Relaxed surfaces of TiSnRh2 (P4/mmm)

Miller indices refer to the conventional cell with roughly a = 4.1 Å, c = 3.6 Å. A slab's termination, or an adsorbate's site, needn't be the most stable one. Unless it was free, the lattice is the bulk crystal's, which may come from another functional.

A (111) slab (8 Rh, 4 Sn and 4 Ti atoms), relaxed in RPBE:
16
Lattice="5.6024 0 0 2.4169 5.0542 0 0 0 21.6576" pbc="T T F"
Sn 1.294 0.815 7.041
Ti 5.19 3.271 7.454
Rh 4.08 0.823 7.582
Rh 2.502 3.325 7.582
Ti 3.087 1.946 9.556
Rh 6.043 2.05 9.562
Rh 4.457 4.567 9.562
Sn 7.254 4.572 9.834
Sn 4.719 2.974 11.824
Rh 3.514 0.442 12.095
Ti 0.867 0.546 12.102
Rh 1.914 2.979 12.095
Rh 5.477 1.669 14.075
Rh 3.869 4.221 14.075
Ti 6.783 4.275 14.203
Sn 2.66 1.677 14.617

A (111) slab with CO added as an adsorbate (1 C, 1 O, 8 Rh, 4 Sn and 4 Ti atoms), relaxed in RPBE with the first 8 atoms held:
18
Lattice="5.6024 0 0 2.4169 5.0542 0 0 0 21.6576" pbc="T T F"
Sn 1.294 0.815 5.791
Ti 5.19 3.271 6.204
Rh 4.08 0.823 6.332
Rh 2.502 3.325 6.332
Ti 3.087 1.946 8.306
Rh 6.043 2.05 8.312
Rh 4.457 4.567 8.312
Sn 7.254 4.572 8.584
Sn 4.74 2.987 10.584
Rh 3.528 0.458 10.799
Ti 0.878 0.553 10.849
Rh 1.935 2.985 10.799
Rh 5.51 1.677 12.821
Rh 3.89 4.247 12.821
Ti 6.75 4.254 13.061
Sn 2.697 1.699 13.29
C 7.313 4.608 15.081
O 7.594 4.785 16.19

A (111) slab with CO added as an adsorbate (1 C, 1 O, 8 Rh, 4 Sn and 4 Ti atoms), relaxed in RPBE with the first 8 atoms held:
18
Lattice="5.6024 0 0 2.4169 5.0542 0 0 0 21.6576" pbc="T T F"
Sn 1.294 0.815 5.791
Ti 5.19 3.271 6.204
Rh 4.08 0.823 6.332
Rh 2.502 3.325 6.332
Ti 3.087 1.946 8.306
Rh 6.043 2.05 8.312
Rh 4.457 4.567 8.312
Sn 7.254 4.572 8.584
Sn 4.74 2.987 10.576
Ti 0.868 0.547 10.847
Rh 3.518 0.456 10.804
Rh 1.929 2.977 10.804
Rh 5.479 1.671 12.816
Rh 3.869 4.222 12.816
Ti 6.8 4.286 13.058
Sn 2.665 1.679 13.297
C 6.285 3.957 15.107
O 6.035 3.798 16.225
